Relaxed structures: P-3m1 MgCl2(0001) on F-43m BeS(110)

6 cells of MgCl2(0001) on 4 of BeS(110), with [11-20] along [1-10]; the film is strained by +3.6% and −4.8% in the plane and +0.5% along its normal. The learned potential PET-MAD placed the film on the substrate, for up to three pairs of terminations. DFT then relaxed up to 6 Å on each side of the interface, with the rest of the substrate held and the rest of the film rigid, and the same atoms of each slab alone.

The interface (44 Be, 48 Cl, 24 Mg and 44 S atoms), relaxed in r2SCAN+rVV10:
160
Lattice="3.4399 0 0 0 19.4589 0 0 0 56" pbc="T T F"
S 1.717 3.59 7.541
S 1.717 8.455 7.541
S 1.717 13.319 7.541
S 1.717 18.184 7.541
Be 3.438 4.526 8.032
Be 3.438 9.39 8.032
Be 3.438 14.255 8.032
Be 3.438 19.12 8.032
S 0.002 1.22 9.348
Be 1.722 2.434 9.291
S 0.002 6.085 9.348
Be 1.722 7.299 9.291
S 0.002 10.949 9.348
Be 1.722 12.164 9.291
S 0.002 15.814 9.348
Be 1.722 17.029 9.291
S 1.72 3.641 11.046
S 1.72 8.506 11.046
S 1.72 13.371 11.046
S 1.72 18.235 11.046
Be 0.001 4.861 11.077
Be 0.001 9.726 11.077
Be 0.001 14.591 11.077
Be 0.001 19.455 11.077
S 0 1.216 12.77
Be 1.72 2.432 12.77
S 0 6.081 12.77
Be 1.72 7.297 12.77
S 0 10.946 12.77
Be 1.72 12.162 12.77
S 0 15.81 12.77
Be 1.72 17.026 12.77
Be 0 0 14.49
S 1.72 3.649 14.49
Be 0 4.865 14.49
S 1.72 8.513 14.49
Be 0 9.729 14.49
S 1.72 13.378 14.49
Be 0 14.594 14.49
S 1.72 18.243 14.49
S 0 1.216 16.21
Be 1.72 2.432 16.21
S 0 6.081 16.21
Be 1.72 7.297 16.21
S 0 10.946 16.21
Be 1.72 12.162 16.21
S 0 15.81 16.21
Be 1.72 17.026 16.21
Be 0 0 17.93
S 1.72 3.649 17.93
Be 0 4.865 17.93
S 1.72 8.513 17.93
Be 0 9.729 17.93
S 1.72 13.378 17.93
Be 0 14.594 17.93
S 1.72 18.243 17.93
S 0 1.216 19.65
Be 1.72 2.432 19.65
S 0 6.081 19.65
Be 1.72 7.297 19.65
S 0 10.946 19.65
Be 1.72 12.162 19.65
S 0 15.81 19.65
Be 1.72 17.026 19.65
S 1.719 3.637 21.374
Be 3.437 4.858 21.351
S 1.717 8.503 21.371
Be 3.437 9.725 21.351
S 1.721 13.367 21.373
Be 0.002 14.588 21.35
S 1.723 18.233 21.37
Be 0.003 19.455 21.35
S 0.006 1.222 23.082
Be 1.724 2.438 23.146
S 3.429 6.082 23.081
Be 1.707 7.299 23.137
S 3.433 10.95 23.084
Be 1.716 12.167 23.145
S 0.01 15.814 23.08
Be 1.733 17.03 23.134
Be 3.435 4.551 24.43
Be 3.416 9.409 24.419
Be 0.005 14.282 24.428
Be 0.024 19.14 24.417
S 1.715 3.599 24.89
S 1.694 8.458 24.877
S 1.724 13.33 24.887
S 1.746 18.189 24.874
Cl 2.639 1.942 28.165
Cl 0.916 5.235 28.159
Cl 2.664 8.468 28.235
Cl 0.91 11.67 28.166
Cl 2.633 14.964 28.158
Cl 0.884 18.197 28.239
Mg 0.917 3.061 29.521
Mg 2.631 12.789 29.521
Mg 2.643 6.312 29.569
Mg 0.932 9.55 29.612
Mg 0.905 16.04 29.57
Mg 2.616 19.281 29.613
Cl 2.636 4.15 30.909
Cl 0.912 13.878 30.909
Cl 0.904 0.939 30.965
Cl 0.929 7.384 30.97
Cl 2.644 10.667 30.965
Cl 2.62 17.112 30.971
Cl 2.64 2.095 34.04
Cl 0.92 5.338 34.04
Cl 2.64 8.581 34.04
Cl 0.92 11.825 34.04
Cl 2.64 15.068 34.04
Cl 0.92 18.311 34.04
Mg 0.92 3.186 35.417
Mg 2.64 6.43 35.417
Mg 0.92 9.673 35.417
Mg 2.64 12.916 35.417
Mg 0.92 16.159 35.417
Mg 2.64 19.402 35.417
Cl 0.92 1.036 36.791
Cl 2.64 4.279 36.791
Cl 0.92 7.523 36.791
Cl 2.64 10.766 36.791
Cl 0.92 14.009 36.791
Cl 2.64 17.252 36.791
Cl 2.64 2.095 39.914
Cl 0.92 5.338 39.914
Cl 2.64 8.581 39.914
Cl 0.92 11.825 39.914
Cl 2.64 15.068 39.914
Cl 0.92 18.311 39.914
Mg 0.92 3.186 41.292
Mg 2.64 6.43 41.292
Mg 0.92 9.673 41.292
Mg 2.64 12.916 41.292
Mg 0.92 16.159 41.292
Mg 2.64 19.402 41.292
Cl 0.92 1.036 42.666
Cl 2.64 4.279 42.666
Cl 0.92 7.523 42.666
Cl 2.64 10.766 42.666
Cl 0.92 14.009 42.666
Cl 2.64 17.252 42.666
Cl 2.633 2.203 45.727
Cl 0.913 5.446 45.727
Cl 2.633 8.689 45.727
Cl 0.913 11.933 45.727
Cl 2.633 15.176 45.727
Cl 0.913 18.419 45.727
Mg 2.632 0.053 47.102
Mg 0.912 3.296 47.102
Mg 2.632 6.539 47.102
Mg 0.912 9.782 47.102
Mg 2.632 13.025 47.102
Mg 0.912 16.268 47.102
Cl 0.913 1.146 48.483
Cl 2.633 4.39 48.483
Cl 0.913 7.633 48.483
Cl 2.633 10.876 48.483
Cl 0.913 14.119 48.483
Cl 2.633 17.362 48.483

The strained slab of P-3m1 MgCl2(0001) alone (48 Cl and 24 Mg atoms), relaxed in r2SCAN+rVV10:
72
Lattice="3.4399 0 0 0 19.4589 0 0 0 33.6" pbc="T T F"
Cl 2.638 1.979 6.66
Cl 0.916 5.221 6.663
Cl 2.637 8.464 6.658
Cl 0.916 11.707 6.662
Cl 2.634 14.948 6.66
Cl 0.912 18.193 6.662
Mg 0.917 3.071 8.046
Mg 2.635 6.316 8.047
Mg 0.917 9.557 8.046
Mg 2.636 12.802 8.047
Mg 0.913 16.044 8.045
Mg 2.631 19.288 8.046
Cl 0.912 0.92 9.424
Cl 2.639 4.165 9.424
Cl 0.916 7.409 9.425
Cl 2.638 10.65 9.422
Cl 0.917 13.893 9.425
Cl 2.635 17.138 9.42
Cl 2.645 2.1 12.498
Cl 0.925 5.343 12.498
Cl 2.645 8.586 12.498
Cl 0.925 11.829 12.498
Cl 2.645 15.072 12.498
Cl 0.925 18.315 12.498
Mg 0.925 3.191 13.876
Mg 2.645 6.434 13.876
Mg 0.925 9.677 13.876
Mg 2.645 12.92 13.876
Mg 0.925 16.163 13.876
Mg 2.645 19.407 13.876
Cl 0.925 1.041 15.25
Cl 2.645 4.284 15.25
Cl 0.925 7.527 15.25
Cl 2.645 10.77 15.25
Cl 0.925 14.013 15.25
Cl 2.645 17.256 15.25
Cl 2.645 2.1 18.373
Cl 0.925 5.343 18.373
Cl 2.645 8.586 18.373
Cl 0.925 11.829 18.373
Cl 2.645 15.072 18.373
Cl 0.925 18.315 18.373
Mg 0.925 3.191 19.75
Mg 2.645 6.434 19.75
Mg 0.925 9.677 19.75
Mg 2.645 12.92 19.75
Mg 0.925 16.163 19.75
Mg 2.645 19.407 19.75
Cl 0.925 1.041 21.125
Cl 2.645 4.284 21.125
Cl 0.925 7.527 21.125
Cl 2.645 10.77 21.125
Cl 0.925 14.013 21.125
Cl 2.645 17.256 21.125
Cl 2.638 2.208 24.186
Cl 0.918 5.451 24.186
Cl 2.638 8.694 24.186
Cl 0.918 11.937 24.186
Cl 2.638 15.18 24.186
Cl 0.918 18.424 24.186
Mg 2.637 0.057 25.561
Mg 0.917 3.301 25.561
Mg 2.637 6.544 25.561
Mg 0.917 9.787 25.561
Mg 2.637 13.03 25.561
Mg 0.917 16.273 25.561
Cl 0.917 1.151 26.942
Cl 2.637 4.394 26.942
Cl 0.917 7.637 26.942
Cl 2.637 10.881 26.942
Cl 0.917 14.124 26.942
Cl 2.637 17.367 26.942
